Relaxed structures from a DFT study of these cases:
- As in place of one Cu atom in the top plane of the Cu(111) surface
- As in place of one Cu atom 2.1 Å below the Cu(111) surface
- As in place of one Cu atom 4.1 Å below the Cu(111) surface

They can include metastable forms, forms that only their symmetry keeps from distorting, and reference structures, such as a clean host or a free molecule. Many lattices were held, and may come from another functional. Learned potentials proposed many of the starting structures, and made any amorphous part.

A slab (1 As and 53 Cu atoms), relaxed in rev-vdW-DF2 with the first 18 atoms held:
54
Lattice="7.6515 0 0 -3.8258 6.6264 0 0 0 23.9" pbc="T T F"
Cu 0 0 5.5
Cu 2.55 0 5.5
Cu 5.101 0 5.5
Cu -1.275 2.209 5.5
Cu 1.275 2.209 5.5
Cu 3.826 2.209 5.5
Cu -2.55 4.418 5.5
Cu 0 4.418 5.5
Cu 2.55 4.418 5.5
Cu 0 1.472 7.583
Cu 2.551 1.472 7.583
Cu 5.101 1.472 7.583
Cu -1.275 3.681 7.583
Cu 1.275 3.681 7.583
Cu 3.826 3.681 7.583
Cu -2.551 5.89 7.583
Cu 0 5.89 7.583
Cu 2.55 5.89 7.583
Cu 1.276 0.736 9.682
Cu 3.823 0.736 9.664
Cu 6.378 0.737 9.665
Cu 0.001 2.943 9.665
Cu 2.55 2.943 9.664
Cu 5.101 2.945 9.66
Cu -1.276 5.155 9.665
Cu 1.274 5.153 9.664
Cu 3.827 5.154 9.665
Cu 5.1 0.001 11.743
Cu -1.276 2.209 11.738
Cu 3.826 2.209 11.738
Cu -2.55 4.416 11.738
Cu -0.001 4.417 11.744
Cu 2.551 4.416 11.743
Cu 1.276 2.215 11.764
Cu -1.269 6.623 11.764
Cu 3.821 6.624 11.762
Cu -0.008 1.476 13.833
Cu 2.558 1.476 13.834
Cu 5.099 1.473 13.815
Cu -1.278 3.679 13.815
Cu 1.275 3.698 13.842
Cu 3.826 3.679 13.815
Cu -2.55 5.88 13.833
Cu 0.015 5.881 13.842
Cu 2.537 5.882 13.839
Cu 1.271 0.733 15.869
Cu 3.814 0.749 15.91
Cu 6.378 0.749 15.908
Cu -0.015 2.928 15.909
Cu 2.556 2.927 15.909
Cu 5.097 2.942 15.862
Cu -1.297 5.148 15.909
Cu 3.838 5.148 15.908
As 1.271 5.151 16.212

A slab (1 As and 53 Cu atoms), relaxed in rev-vdW-DF2 with the first 18 atoms held:
54
Lattice="7.6515 0 0 -3.8258 6.6264 0 0 0 23.9" pbc="T T F"
Cu 0 0 5.5
Cu 2.55 0 5.5
Cu 5.101 0 5.5
Cu -1.275 2.209 5.5
Cu 1.275 2.209 5.5
Cu 3.826 2.209 5.5
Cu -2.55 4.418 5.5
Cu 0 4.418 5.5
Cu 2.55 4.418 5.5
Cu 0 1.472 7.583
Cu 2.551 1.472 7.583
Cu 5.101 1.472 7.583
Cu -1.275 3.681 7.583
Cu 1.275 3.681 7.583
Cu 3.826 3.681 7.583
Cu -2.551 5.89 7.583
Cu 0 5.89 7.583
Cu 2.55 5.89 7.583
Cu 1.272 0.738 9.673
Cu 3.825 0.74 9.669
Cu 6.379 0.738 9.673
Cu -0.001 2.942 9.673
Cu 2.549 2.944 9.674
Cu 5.102 2.944 9.674
Cu -1.278 5.152 9.669
Cu 1.277 5.152 9.669
Cu 3.825 5.155 9.674
Cu 2.529 0.011 11.727
Cu 5.119 0.011 11.728
Cu -0.002 4.395 11.728
Cu 7.65 0 11.765
Cu 1.274 2.21 11.765
Cu 3.824 2.221 11.759
Cu 6.374 2.21 11.765
Cu 2.559 4.411 11.76
Cu 5.09 4.411 11.76
As -0.002 5.89 13.825
Cu -0.002 1.473 13.874
Cu 2.533 1.495 13.868
Cu 5.114 1.495 13.868
Cu -1.29 3.656 13.868
Cu 1.285 3.656 13.868
Cu 3.823 3.68 13.874
Cu -2.581 5.891 13.868
Cu 2.576 5.891 13.868
Cu 2.552 2.946 15.949
Cu 5.095 2.946 15.949
Cu 3.823 5.148 15.95
Cu 1.272 0.737 15.959
Cu 6.374 0.736 15.959
Cu 3.823 0.752 16.003
Cu -0.003 2.943 15.959
Cu -1.294 5.144 16.003
Cu 1.288 5.144 16.002

A slab (1 As and 53 Cu atoms), relaxed in rev-vdW-DF2 with the first 18 atoms held:
54
Lattice="7.6515 0 0 -3.8258 6.6264 0 0 0 23.9" pbc="T T F"
Cu 0 0 5.5
Cu 2.55 0 5.5
Cu 5.101 0 5.5
Cu -1.275 2.209 5.5
Cu 1.275 2.209 5.5
Cu 3.826 2.209 5.5
Cu -2.55 4.418 5.5
Cu 0 4.418 5.5
Cu 2.55 4.418 5.5
Cu 0 1.472 7.583
Cu 2.551 1.472 7.583
Cu 5.101 1.472 7.583
Cu -1.275 3.681 7.583
Cu 1.275 3.681 7.583
Cu 3.826 3.681 7.583
Cu -2.551 5.89 7.583
Cu 0 5.89 7.583
Cu 2.55 5.89 7.583
Cu -0.001 2.924 9.648
Cu -1.293 5.163 9.648
Cu 1.292 5.163 9.648
Cu 1.274 0.735 9.673
Cu 3.825 0.748 9.669
Cu 6.376 0.735 9.674
Cu 2.561 2.938 9.669
Cu 5.09 2.938 9.668
Cu 3.825 5.153 9.674
Cu 2.532 0.027 11.769
Cu 5.117 0.027 11.769
Cu 1.29 2.178 11.769
Cu 3.825 2.207 11.773
Cu 6.359 2.178 11.769
As -0.001 4.416 11.769
Cu 2.583 4.416 11.769
Cu 5.067 4.416 11.769
Cu 3.825 6.625 11.766
Cu -0.001 1.459 13.873
Cu 2.549 1.47 13.871
Cu 5.1 1.47 13.871
Cu -1.298 3.666 13.886
Cu 1.296 3.666 13.886
Cu 3.825 3.679 13.871
Cu -2.561 5.893 13.873
Cu -0.001 5.912 13.886
Cu 2.559 5.893 13.873
Cu 1.276 0.735 15.934
Cu 3.825 0.736 15.935
Cu 6.374 0.735 15.934
Cu -0.001 2.941 15.923
Cu 2.551 2.942 15.935
Cu 5.099 2.942 15.935
Cu -1.277 5.152 15.923
Cu 1.275 5.153 15.923
Cu 3.825 5.15 15.934
